Relaxed structures from a DFT study of a neutral Sb atom on P's site in clean InP(001)-2×4 with mixed dimers

They can include metastable forms and reference structures, such as a clean host or a free molecule. Learned potentials proposed many of the starting structures, and made any amorphous part.

A slab (H24In82P81Sb), relaxed in r2SCAN+rVV10 with the first 56 atoms held:
188
Lattice="16.6476 0 0 0 16.6476 0 0 0 27.5" pbc="T T F"
H 0.994 0 6
H 3.168 0 6
H 7.33 0 6
H 9.317 0 6
H 11.492 0 6
H 15.654 0 6
H 3.168 4.162 6
H 5.155 4.162 6
H 7.33 4.162 6
H 11.492 4.162 6
H 13.479 4.162 6
H 15.654 4.162 6
H 0.994 8.324 6
H 3.168 8.324 6
H 7.33 8.324 6
H 9.317 8.324 6
H 11.492 8.324 6
H 15.654 8.324 6
H 3.168 12.486 6
H 5.155 12.486 6
H 7.33 12.486 6
H 11.492 12.486 6
H 13.479 12.486 6
H 15.654 12.486 6
P 2.081 0 6.929
P 6.243 0 6.929
P 10.405 0 6.929
P 14.567 0 6.929
P 2.081 4.162 6.929
P 6.243 4.162 6.929
P 10.405 4.162 6.929
P 14.567 4.162 6.929
P 2.081 8.324 6.929
P 6.243 8.324 6.929
P 10.405 8.324 6.929
P 14.567 8.324 6.929
P 2.081 12.486 6.929
P 6.243 12.486 6.929
P 10.405 12.486 6.929
P 14.567 12.486 6.929
In 2.081 2.081 8.4
In 6.243 2.081 8.4
In 10.405 2.081 8.4
In 14.567 2.081 8.4
In 2.081 6.243 8.4
In 6.243 6.243 8.4
In 10.405 6.243 8.4
In 14.567 6.243 8.4
In 2.081 10.405 8.4
In 6.243 10.405 8.4
In 10.405 10.405 8.4
In 14.567 10.405 8.4
In 2.081 14.567 8.4
In 6.243 14.567 8.4
In 10.405 14.567 8.4
In 14.567 14.567 8.4
P 4.175 2.046 9.876
P 12.513 2.047 9.877
P 0.02 2.109 9.87
P 8.344 2.112 9.869
P 0.02 6.216 9.867
P 8.344 6.215 9.868
P 4.177 6.279 9.877
P 12.512 6.279 9.878
P 0.021 10.428 9.87
P 4.175 10.368 9.876
P 8.344 10.434 9.869
P 12.514 10.369 9.877
P 0.02 14.536 9.867
P 8.344 14.536 9.868
P 4.177 14.601 9.877
P 12.512 14.601 9.878
In 8.369 -0.001 11.31
In 4.186 4.163 11.313
In 12.553 4.163 11.314
In 0.045 8.32 11.319
In 8.369 8.324 11.314
In 4.186 12.483 11.313
In 12.553 12.484 11.314
In 0.045 16.645 11.312
In 4.234 0.001 11.394
In 12.602 0.001 11.393
In 0.095 4.165 11.361
In 8.419 4.165 11.37
In 4.234 8.325 11.397
In 12.602 8.325 11.396
In 0.095 12.483 11.36
In 8.419 12.486 11.371
P 6.322 0.004 12.83
P 10.464 0.004 12.785
P 2.14 4.169 12.846
P 6.286 4.164 12.769
P 10.501 4.164 12.814
P 14.648 4.17 12.803
P 2.111 8.314 12.831
P 6.321 8.33 12.834
P 10.465 8.33 12.789
P 2.139 12.486 12.846
P 6.285 12.479 12.768
P 10.502 12.48 12.814
P 14.648 12.487 12.803
P 2.109 16.64 12.824
P 14.675 8.315 12.874
P 14.677 16.642 12.868
In 2.092 2.08 14.3
In 6.319 2.105 14.268
In 10.461 2.079 14.268
In 14.687 2.107 14.299
In 2.098 6.24 14.333
In 6.295 6.225 14.263
In 14.682 6.216 14.333
In 10.485 6.253 14.264
In 2.099 10.4 14.307
In 6.319 10.428 14.279
In 10.46 10.401 14.28
In 14.68 10.427 14.307
In 6.294 14.544 14.256
In 14.686 14.54 14.321
In 2.093 14.564 14.321
In 10.486 14.571 14.257
P 4.208 2.1 15.702
P 8.39 2.12 15.742
P 12.572 2.1 15.702
P 4.212 6.222 15.744
P 8.39 6.241 15.696
P 12.568 6.223 15.744
P 4.211 10.42 15.719
P 12.569 10.42 15.719
P 4.206 14.547 15.728
P 8.39 14.536 15.686
P 12.575 14.548 15.728
P 8.39 10.441 15.756
P 0.066 2.092 15.866
P 0.066 6.222 15.903
P 0.066 10.413 15.866
P 0.066 14.556 15.895
In 4.191 0.014 17.133
In 12.603 0.015 17.135
In 8.387 16.624 17.124
In 4.235 4.138 17.221
In 12.535 4.138 17.219
In 8.394 4.212 17.223
In 4.211 8.334 17.158
In 8.387 8.317 17.168
In 12.583 8.334 17.16
In 4.24 12.476 17.219
In 8.393 12.524 17.249
In 12.53 12.476 17.217
In 0.064 0.015 17.375
In 0.07 4.138 17.422
In 0.064 8.333 17.371
In 0.071 12.47 17.403
P 10.491 16.576 18.543
P 6.3 8.271 18.604
P 10.485 8.272 18.595
P 6.293 16.575 18.552
P 6.334 4.197 18.71
P 10.445 4.198 18.717
P 6.324 12.526 18.721
P 10.455 12.528 18.728
P 2.204 0.061 18.834
P 14.581 0.06 18.844
P 2.198 8.366 18.838
P 14.587 8.365 18.848
P 2.215 4.097 18.888
P 14.564 4.096 18.878
P 2.204 12.443 18.875
P 14.575 12.442 18.865
In 3.238 6.248 19.835
In 13.544 6.244 19.834
In 3.236 14.589 19.83
In 13.546 14.585 19.83
In 6.48 2.006 20.033
In 10.3 2.002 20.032
In 3.463 2.056 20.017
In 13.318 2.058 20.017
In 3.404 10.39 19.985
In 13.378 10.393 19.984
In 6.362 10.357 20.107
In 10.42 10.354 20.106
In 6.051 6.256 20.305
In 10.732 6.262 20.303
In 6.049 14.598 20.3
In 10.733 14.604 20.298
In 8.39 15.764 21.349
In 8.39 7.317 21.459
P 8.39 1.654 21.697
Sb 8.391 10.1 22.077

A slab (H24In82P81Sb), relaxed in r2SCAN+rVV10 with the first 56 atoms held:
188
Lattice="16.6476 0 0 0 16.6476 0 0 0 27.5" pbc="T T F"
H 0.994 0 6
H 3.168 0 6
H 7.33 0 6
H 9.317 0 6
H 11.492 0 6
H 15.654 0 6
H 3.168 4.162 6
H 5.155 4.162 6
H 7.33 4.162 6
H 11.492 4.162 6
H 13.479 4.162 6
H 15.654 4.162 6
H 0.994 8.324 6
H 3.168 8.324 6
H 7.33 8.324 6
H 9.317 8.324 6
H 11.492 8.324 6
H 15.654 8.324 6
H 3.168 12.486 6
H 5.155 12.486 6
H 7.33 12.486 6
H 11.492 12.486 6
H 13.479 12.486 6
H 15.654 12.486 6
P 2.081 0 6.929
P 6.243 0 6.929
P 10.405 0 6.929
P 14.567 0 6.929
P 2.081 4.162 6.929
P 6.243 4.162 6.929
P 10.405 4.162 6.929
P 14.567 4.162 6.929
P 2.081 8.324 6.929
P 6.243 8.324 6.929
P 10.405 8.324 6.929
P 14.567 8.324 6.929
P 2.081 12.486 6.929
P 6.243 12.486 6.929
P 10.405 12.486 6.929
P 14.567 12.486 6.929
In 2.081 2.081 8.4
In 6.243 2.081 8.4
In 10.405 2.081 8.4
In 14.567 2.081 8.4
In 2.081 6.243 8.4
In 6.243 6.243 8.4
In 10.405 6.243 8.4
In 14.567 6.243 8.4
In 2.081 10.405 8.4
In 6.243 10.405 8.4
In 10.405 10.405 8.4
In 14.567 10.405 8.4
In 2.081 14.567 8.4
In 6.243 14.567 8.4
In 10.405 14.567 8.4
In 14.567 14.567 8.4
P 4.175 2.043 9.876
P 12.515 2.042 9.875
P 0.019 2.099 9.868
P 8.343 2.11 9.871
P 0.02 6.216 9.866
P 8.344 6.214 9.869
P 4.177 6.279 9.878
P 12.513 6.28 9.878
P 0.021 10.43 9.87
P 4.175 10.368 9.876
P 8.344 10.436 9.871
P 12.515 10.37 9.876
P 0.021 14.543 9.866
P 8.343 14.539 9.87
P 4.177 14.603 9.879
P 12.513 14.608 9.877
In 8.366 -0.001 11.317
In 4.185 4.159 11.312
In 12.56 4.157 11.307
In 0.046 8.321 11.317
In 8.372 8.323 11.313
In 4.185 12.485 11.313
In 12.563 12.489 11.307
In 0.046 16.643 11.325
In 4.231 0.001 11.4
In 12.599 0.003 11.401
In 0.088 4.156 11.35
In 8.414 4.164 11.371
In 4.228 8.325 11.397
In 12.607 8.327 11.395
In 0.095 12.49 11.354
In 8.415 12.489 11.371
P 6.318 0.005 12.839
P 10.461 0.01 12.795
P 2.13 4.15 12.832
P 10.508 4.148 12.799
P 6.282 4.163 12.772
P 14.649 4.167 12.803
P 2.107 8.314 12.835
P 6.32 8.33 12.831
P 10.469 8.331 12.787
P 2.135 12.494 12.843
P 6.282 12.48 12.772
P 10.509 12.496 12.8
P 14.654 12.494 12.801
P 2.111 16.638 12.841
P 14.68 8.318 12.876
P 14.674 16.64 12.878
In 10.51 6.234 14.238
In 2.093 2.081 14.315
In 6.312 2.107 14.278
In 10.451 2.084 14.284
In 14.683 2.108 14.306
In 2.076 6.217 14.311
In 6.284 6.23 14.263
In 14.69 6.214 14.332
In 2.087 10.412 14.302
In 6.316 10.422 14.278
In 10.48 10.418 14.256
In 14.702 10.436 14.303
In 6.284 14.543 14.265
In 14.683 14.538 14.334
In 2.096 14.559 14.339
In 10.49 14.573 14.261
P 4.208 2.112 15.723
P 12.567 2.104 15.711
P 4.182 6.196 15.718
P 8.409 6.206 15.655
P 12.578 6.227 15.739
P 4.201 10.431 15.711
P 12.585 10.435 15.701
P 8.408 10.473 15.727
P 8.389 14.544 15.684
P 12.57 14.542 15.744
P 8.378 2.135 15.762
P 4.207 14.531 15.752
P 0.06 2.095 15.875
P 0.067 6.228 15.913
P 0.072 10.409 15.885
P 0.063 14.551 15.908
In 4.183 0.014 17.139
In 12.598 0.017 17.143
In 4.046 8.322 17.095
In 8.537 8.313 17.051
In 12.665 8.353 17.134
In 8.386 16.629 17.129
In 12.532 4.148 17.223
In 12.532 12.465 17.233
In 4.234 4.151 17.253
In 8.37 4.227 17.257
In 4.232 12.456 17.254
In 8.397 12.54 17.253
In 0.06 0.016 17.382
In 0.066 4.143 17.431
In 0.065 8.33 17.407
In 0.074 12.468 17.427
P 10.568 8.282 18.539
P 6.288 16.568 18.549
P 10.486 16.579 18.551
P 10.438 4.201 18.721
Sb 6.311 8.139 18.678
P 10.446 12.526 18.747
P 2.198 0.067 18.841
P 6.322 4.209 18.779
P 6.337 12.578 18.751
P 14.576 0.06 18.852
P 2.209 4.101 18.9
P 14.553 4.109 18.89
P 2.185 8.39 18.892
P 14.595 8.375 18.88
P 2.209 12.42 18.903
P 14.565 12.425 18.885
In 13.517 6.256 19.846
In 3.215 14.586 19.827
In 13.546 14.579 19.83
In 3.215 6.252 19.886
In 6.49 1.988 20.025
In 10.303 2.006 20.044
In 3.461 2.059 20.036
In 13.315 2.063 20.017
In 13.328 10.385 20.032
In 10.314 10.327 20.065
In 3.465 10.402 20.112
In 6.531 10.473 20.175
In 10.684 6.293 20.264
In 6.022 14.641 20.332
In 10.735 14.612 20.316
In 5.963 6.033 20.678
In 8.339 7.435 21.377
In 8.388 15.772 21.363
P 8.391 1.66 21.707
P 8.452 9.982 21.793

A slab (H24In82P81Sb), relaxed in r2SCAN+rVV10 with the first 56 atoms held:
188
Lattice="16.6476 0 0 0 16.6476 0 0 0 27.5" pbc="T T F"
H 0.994 0 6
H 3.168 0 6
H 7.33 0 6
H 9.317 0 6
H 11.492 0 6
H 15.654 0 6
H 3.168 4.162 6
H 5.155 4.162 6
H 7.33 4.162 6
H 11.492 4.162 6
H 13.479 4.162 6
H 15.654 4.162 6
H 0.994 8.324 6
H 3.168 8.324 6
H 7.33 8.324 6
H 9.317 8.324 6
H 11.492 8.324 6
H 15.654 8.324 6
H 3.168 12.486 6
H 5.155 12.486 6
H 7.33 12.486 6
H 11.492 12.486 6
H 13.479 12.486 6
H 15.654 12.486 6
P 2.081 0 6.929
P 6.243 0 6.929
P 10.405 0 6.929
P 14.567 0 6.929
P 2.081 4.162 6.929
P 6.243 4.162 6.929
P 10.405 4.162 6.929
P 14.567 4.162 6.929
P 2.081 8.324 6.929
P 6.243 8.324 6.929
P 10.405 8.324 6.929
P 14.567 8.324 6.929
P 2.081 12.486 6.929
P 6.243 12.486 6.929
P 10.405 12.486 6.929
P 14.567 12.486 6.929
In 2.081 2.081 8.4
In 6.243 2.081 8.4
In 10.405 2.081 8.4
In 14.567 2.081 8.4
In 2.081 6.243 8.4
In 6.243 6.243 8.4
In 10.405 6.243 8.4
In 14.567 6.243 8.4
In 2.081 10.405 8.4
In 6.243 10.405 8.4
In 10.405 10.405 8.4
In 14.567 10.405 8.4
In 2.081 14.567 8.4
In 6.243 14.567 8.4
In 10.405 14.567 8.4
In 14.567 14.567 8.4
P 4.175 2.046 9.876
P 12.514 2.046 9.876
P 0.021 2.107 9.869
P 8.344 2.112 9.87
P 0.02 6.214 9.866
P 8.344 6.212 9.869
P 4.177 6.278 9.878
P 12.512 6.277 9.878
P 0.02 10.432 9.869
P 4.175 10.368 9.876
P 8.343 10.434 9.871
P 12.515 10.372 9.875
P 0.02 14.538 9.866
P 8.344 14.538 9.87
P 4.177 14.604 9.878
P 12.513 14.6 9.878
In 8.366 0 11.314
In 4.18 4.161 11.315
In 12.556 4.16 11.315
In 0.042 8.321 11.312
In 8.365 8.321 11.313
In 4.185 12.485 11.313
In 12.552 12.484 11.316
In 0.045 16.644 11.313
In 4.232 0.003 11.397
In 12.611 0 11.391
In 0.095 4.162 11.361
In 8.419 4.164 11.372
In 4.233 8.324 11.396
In 12.61 8.327 11.389
In 0.098 12.486 11.361
In 8.417 12.487 11.372
P 6.318 0.012 12.836
P 10.472 0 12.776
P 6.283 4.159 12.769
P 10.503 4.158 12.814
P 14.65 4.164 12.806
P 2.105 8.321 12.822
P 6.318 8.323 12.837
P 10.471 8.338 12.774
P 6.283 12.484 12.77
P 10.499 12.479 12.818
P 14.649 12.491 12.8
P 2.106 16.638 12.827
P 2.136 4.168 12.852
P 14.678 8.309 12.873
P 2.141 12.49 12.851
P 14.681 16.645 12.874
In 10.504 6.261 14.24
In 2.084 2.076 14.304
In 6.312 2.113 14.283
In 10.473 2.067 14.263
In 14.692 2.107 14.313
In 6.28 6.214 14.268
In 14.686 6.209 14.336
In 2.083 6.252 14.325
In 2.097 10.401 14.307
In 6.314 10.426 14.273
In 10.454 10.396 14.279
In 14.686 10.427 14.295
In 14.691 14.539 14.323
In 2.1 14.566 14.332
In 6.285 14.55 14.258
In 10.493 14.574 14.255
P 4.195 2.101 15.712
P 8.402 2.098 15.737
P 12.574 2.098 15.716
P 4.188 6.232 15.738
P 8.406 6.239 15.661
P 12.571 6.206 15.744
P 4.211 10.419 15.717
P 12.573 10.412 15.702
P 12.579 14.547 15.73
P 4.211 14.556 15.746
P 8.39 14.557 15.675
P 8.38 10.428 15.756
P 0.067 2.101 15.887
P 0.064 6.223 15.916
P 0.063 10.416 15.862
P 0.069 14.551 15.901
In 12.603 0.01 17.145
In 12.6 8.328 17.139
In 4.187 0.026 17.163
In 4.126 4.148 17.215
In 12.563 4.133 17.243
In 8.519 4.206 17.168
In 4.191 8.338 17.164
In 8.365 8.289 17.159
In 4.235 12.47 17.22
In 8.399 12.537 17.213
In 12.55 12.462 17.201
In 8.391 16.621 17.154
In 0.075 0.01 17.38
In 0.054 8.343 17.376
In 0.088 12.464 17.413
In 0.059 4.148 17.455
P 10.486 8.261 18.546
P 6.279 8.271 18.617
P 6.292 16.537 18.584
P 10.497 16.562 18.564
P 10.46 12.525 18.689
P 6.34 12.554 18.701
P 14.588 0.055 18.848
P 10.487 4.171 18.758
P 2.188 8.411 18.837
P 2.202 0.065 18.851
P 2.181 4.095 18.943
P 14.563 4.108 18.918
Sb 6.362 4.318 18.898
P 14.571 8.367 18.855
P 2.221 12.425 18.889
P 14.579 12.418 18.864
In 3.232 14.585 19.829
In 13.569 14.568 19.816
In 3.147 6.284 19.874
In 13.509 6.257 19.862
In 13.329 2.048 20.031
In 3.475 10.391 20.04
In 6.522 10.388 20.022
In 10.342 10.351 20.028
In 13.335 10.386 19.996
In 3.461 2.038 20.118
In 10.321 1.964 20.089
In 6.536 1.862 20.178
In 10.673 6.293 20.286
In 6.046 14.574 20.331
In 10.766 14.564 20.291
In 5.882 6.553 20.625
In 8.391 7.546 21.43
In 8.432 15.651 21.392
P 8.432 10.087 21.701
P 8.464 1.524 21.808

A slab (H24In82P81Sb), relaxed in r2SCAN+rVV10 with the first 56 atoms held:
188
Lattice="16.6476 0 0 0 16.6476 0 0 0 27.5" pbc="T T F"
H 0.994 0 6
H 3.168 0 6
H 7.33 0 6
H 9.317 0 6
H 11.492 0 6
H 15.654 0 6
H 3.168 4.162 6
H 5.155 4.162 6
H 7.33 4.162 6
H 11.492 4.162 6
H 13.479 4.162 6
H 15.654 4.162 6
H 0.994 8.324 6
H 3.168 8.324 6
H 7.33 8.324 6
H 9.317 8.324 6
H 11.492 8.324 6
H 15.654 8.324 6
H 3.168 12.486 6
H 5.155 12.486 6
H 7.33 12.486 6
H 11.492 12.486 6
H 13.479 12.486 6
H 15.654 12.486 6
P 2.081 0 6.929
P 6.243 0 6.929
P 10.405 0 6.929
P 14.567 0 6.929
P 2.081 4.162 6.929
P 6.243 4.162 6.929
P 10.405 4.162 6.929
P 14.567 4.162 6.929
P 2.081 8.324 6.929
P 6.243 8.324 6.929
P 10.405 8.324 6.929
P 14.567 8.324 6.929
P 2.081 12.486 6.929
P 6.243 12.486 6.929
P 10.405 12.486 6.929
P 14.567 12.486 6.929
In 2.081 2.081 8.4
In 6.243 2.081 8.4
In 10.405 2.081 8.4
In 14.567 2.081 8.4
In 2.081 6.243 8.4
In 6.243 6.243 8.4
In 10.405 6.243 8.4
In 14.567 6.243 8.4
In 2.081 10.405 8.4
In 6.243 10.405 8.4
In 10.405 10.405 8.4
In 14.567 10.405 8.4
In 2.081 14.567 8.4
In 6.243 14.567 8.4
In 10.405 14.567 8.4
In 14.567 14.567 8.4
P 4.175 2.046 9.877
P 12.514 2.043 9.874
P 0.022 2.106 9.872
P 8.343 2.113 9.87
P 0.021 6.216 9.868
P 8.343 6.215 9.868
P 4.176 6.279 9.877
P 12.512 6.279 9.876
P 0.021 10.428 9.871
P 4.174 10.368 9.876
P 8.343 10.433 9.869
P 12.514 10.368 9.875
P 0.022 14.539 9.868
P 8.344 14.536 9.868
P 4.177 14.602 9.877
P 12.512 14.605 9.875
In 8.375 -0.001 11.308
In 4.184 4.163 11.315
In 12.549 4.16 11.308
In 0.045 8.32 11.322
In 8.362 8.323 11.315
In 4.183 12.484 11.313
In 12.549 12.487 11.306
In 0.052 16.644 11.32
In 4.235 0.001 11.395
In 12.614 0.001 11.395
In 0.1 4.164 11.362
In 8.411 4.167 11.371
In 4.231 8.325 11.397
In 12.6 8.325 11.394
In 0.099 12.484 11.361
In 8.413 12.485 11.37
P 6.327 0.007 12.825
P 10.475 0.006 12.779
P 6.28 4.17 12.773
P 10.498 4.16 12.807
P 14.644 4.157 12.791
P 2.11 8.314 12.836
P 6.315 8.329 12.837
P 10.462 8.33 12.784
P 6.28 12.475 12.77
P 10.499 12.481 12.806
P 14.644 12.5 12.791
P 2.116 16.638 12.836
P 2.142 4.174 12.854
P 14.672 8.315 12.874
P 2.141 12.485 12.852
P 14.685 16.639 12.878
In 6.299 14.546 14.248
In 10.504 14.572 14.247
In 2.105 2.083 14.307
In 6.329 2.107 14.265
In 10.473 2.078 14.266
In 14.696 2.107 14.307
In 2.103 6.245 14.347
In 6.27 6.23 14.275
In 10.474 6.249 14.254
In 14.668 6.2 14.314
In 2.104 10.398 14.315
In 6.303 10.424 14.287
In 10.446 10.403 14.27
In 14.666 10.442 14.286
In 14.699 14.535 14.334
In 2.105 14.559 14.335
P 4.225 2.107 15.705
P 8.403 2.12 15.736
P 12.579 2.099 15.708
P 8.379 6.231 15.686
P 12.558 6.211 15.729
P 4.204 10.403 15.744
P 12.557 10.424 15.702
P 4.225 14.539 15.736
P 8.404 14.549 15.663
P 12.582 14.54 15.736
P 4.203 6.245 15.783
P 0.047 10.436 15.845
P 8.38 10.438 15.753
P 0.077 2.096 15.873
P 0.047 6.205 15.887
P 0.079 14.543 15.913
In 4.209 0.016 17.129
In 12.611 0.011 17.139
In 12.536 8.331 17.125
In 8.403 16.625 17.117
In 4.262 4.142 17.233
In 12.537 4.14 17.225
In 8.413 4.208 17.221
In 4.171 8.345 17.244
In 8.354 8.303 17.155
In 4.261 12.465 17.23
In 8.414 12.541 17.217
In 12.538 12.463 17.222
In 16.565 8.338 17.295
In 0.072 0.015 17.376
In 0.084 4.14 17.438
In 0.085 12.458 17.437
P 6.312 16.578 18.545
P 10.5 16.576 18.543
P 10.457 8.247 18.562
P 6.29 8.261 18.628
P 6.371 4.202 18.721
P 10.452 4.208 18.732
P 6.371 12.536 18.719
P 10.452 12.528 18.728
P 2.218 0.066 18.829
P 14.591 0.057 18.849
P 14.502 8.383 18.817
P 2.246 4.038 18.894
P 14.572 4.097 18.882
P 14.572 12.421 18.882
P 2.247 12.469 18.9
Sb 2.022 8.424 19.17
In 13.54 6.245 19.822
In 3.265 14.618 19.817
In 13.556 14.578 19.827
In 3.495 2.021 20.023
In 6.504 2.005 20.036
In 10.317 2.003 20.036
In 13.33 2.056 20.024
In 3.313 6.082 19.983
In 13.317 10.393 20.017
In 10.334 10.33 20.052
In 6.553 10.365 20.079
In 3.581 10.607 20.204
In 6.121 6.243 20.35
In 10.748 6.278 20.32
In 6.071 14.609 20.301
In 10.746 14.606 20.303
In 8.436 7.46 21.39
In 8.409 15.772 21.361
P 8.41 1.66 21.705
P 8.449 9.999 21.745

A slab (H24In82P81Sb), relaxed in r2SCAN+rVV10 with the first 56 atoms held:
188
Lattice="16.6476 0 0 0 16.6476 0 0 0 27.5" pbc="T T F"
H 0.994 0 6
H 3.168 0 6
H 7.33 0 6
H 9.317 0 6
H 11.492 0 6
H 15.654 0 6
H 3.168 4.162 6
H 5.155 4.162 6
H 7.33 4.162 6
H 11.492 4.162 6
H 13.479 4.162 6
H 15.654 4.162 6
H 0.994 8.324 6
H 3.168 8.324 6
H 7.33 8.324 6
H 9.317 8.324 6
H 11.492 8.324 6
H 15.654 8.324 6
H 3.168 12.486 6
H 5.155 12.486 6
H 7.33 12.486 6
H 11.492 12.486 6
H 13.479 12.486 6
H 15.654 12.486 6
P 2.081 0 6.929
P 6.243 0 6.929
P 10.405 0 6.929
P 14.567 0 6.929
P 2.081 4.162 6.929
P 6.243 4.162 6.929
P 10.405 4.162 6.929
P 14.567 4.162 6.929
P 2.081 8.324 6.929
P 6.243 8.324 6.929
P 10.405 8.324 6.929
P 14.567 8.324 6.929
P 2.081 12.486 6.929
P 6.243 12.486 6.929
P 10.405 12.486 6.929
P 14.567 12.486 6.929
In 2.081 2.081 8.4
In 6.243 2.081 8.4
In 10.405 2.081 8.4
In 14.567 2.081 8.4
In 2.081 6.243 8.4
In 6.243 6.243 8.4
In 10.405 6.243 8.4
In 14.567 6.243 8.4
In 2.081 10.405 8.4
In 6.243 10.405 8.4
In 10.405 10.405 8.4
In 14.567 10.405 8.4
In 2.081 14.567 8.4
In 6.243 14.567 8.4
In 10.405 14.567 8.4
In 14.567 14.567 8.4
P 4.174 2.046 9.876
P 12.514 2.047 9.875
P 0.021 2.107 9.871
P 8.343 2.112 9.869
P 0.021 6.214 9.868
P 8.343 6.212 9.868
P 4.176 6.278 9.877
P 12.512 6.279 9.876
P 0.022 10.427 9.872
P 4.175 10.366 9.877
P 8.344 10.431 9.87
P 12.514 10.371 9.875
P 0.022 14.541 9.868
P 8.344 14.54 9.868
P 4.177 14.604 9.878
P 12.512 14.601 9.875
In 0.05 -0.001 11.321
In 8.363 0.002 11.314
In 4.183 4.161 11.314
In 12.551 4.162 11.311
In 0.05 8.317 11.322
In 8.362 8.319 11.315
In 4.187 12.485 11.31
In 12.565 12.485 11.312
In 4.232 0.003 11.398
In 12.598 0 11.389
In 0.095 4.162 11.363
In 8.411 4.164 11.372
In 4.232 8.322 11.399
In 12.598 8.327 11.39
In 0.102 12.486 11.36
In 8.425 12.487 11.364
P 6.317 0.015 12.838
P 10.463 0.009 12.782
P 6.279 4.16 12.772
P 10.498 4.16 12.808
P 14.645 4.168 12.801
P 2.113 8.306 12.841
P 6.316 8.319 12.839
P 10.462 8.328 12.784
P 2.144 12.491 12.849
P 6.291 12.483 12.757
P 10.511 12.483 12.804
P 14.658 12.492 12.805
P 2.113 16.645 12.839
P 2.139 4.167 12.851
P 14.671 8.323 12.865
P 14.671 16.632 12.864
In 6.299 14.545 14.246
In 10.504 14.572 14.247
In 2.103 2.088 14.318
In 6.303 2.113 14.29
In 10.448 2.081 14.271
In 14.665 2.097 14.288
In 2.103 6.229 14.35
In 6.271 6.214 14.277
In 10.476 6.248 14.255
In 14.668 6.224 14.316
In 2.105 10.401 14.305
In 6.329 10.43 14.263
In 10.472 10.404 14.266
In 14.696 10.43 14.304
In 14.7 14.539 14.332
In 2.106 14.565 14.334
P 4.205 2.125 15.747
P 12.557 2.102 15.705
P 8.381 6.214 15.687
P 12.557 6.219 15.732
P 4.225 10.423 15.702
P 8.402 10.447 15.735
P 12.58 10.423 15.706
P 4.225 14.542 15.735
P 8.403 14.546 15.661
P 12.583 14.544 15.734
P 0.046 2.074 15.847
P 8.383 2.131 15.755
P 4.203 6.193 15.784
P 0.046 6.244 15.89
P 0.077 10.411 15.871
P 0.079 14.557 15.912
In 4.217 0.012 17.14
In 12.608 0.014 17.136
In 4.216 8.341 17.143
In 8.405 8.307 17.12
In 12.606 8.335 17.137
In 8.408 16.623 17.114
In 12.462 4.144 17.221
In 4.257 12.462 17.218
In 8.409 12.539 17.216
In 12.546 12.466 17.218
In 4.224 4.135 17.332
In 16.567 4.139 17.35
In 8.366 4.214 17.26
In 0.077 0.021 17.393
In 0.076 8.339 17.392
In 0.084 12.463 17.416
P 10.499 8.258 18.548
P 10.5 16.581 18.546
P 6.323 8.268 18.556
P 6.327 16.581 18.552
P 6.358 12.537 18.711
P 10.457 12.536 18.715
P 2.235 0.01 18.846
P 6.339 4.207 18.795
P 10.409 4.213 18.758
P 2.233 8.449 18.839
P 14.588 0.057 18.851
P 14.481 4.094 18.856
P 14.587 8.377 18.85
P 2.231 12.415 18.879
P 14.579 12.419 18.874
Sb 2.036 4.06 19.217
In 13.534 6.26 19.826
In 3.266 14.544 19.821
In 13.564 14.571 19.822
In 13.311 2.041 20.021
In 3.308 6.438 19.968
In 6.511 10.348 20.038
In 10.328 10.342 20.033
In 3.498 10.416 20.028
In 13.335 10.382 20.019
In 6.549 1.987 20.076
In 10.327 1.998 20.058
In 3.579 1.826 20.185
In 6.113 6.322 20.341
In 10.741 6.296 20.321
In 6.075 14.606 20.301
In 10.757 14.604 20.296
In 8.437 7.497 21.386
In 8.422 15.747 21.371
P 8.443 1.633 21.742
P 8.423 10.031 21.711
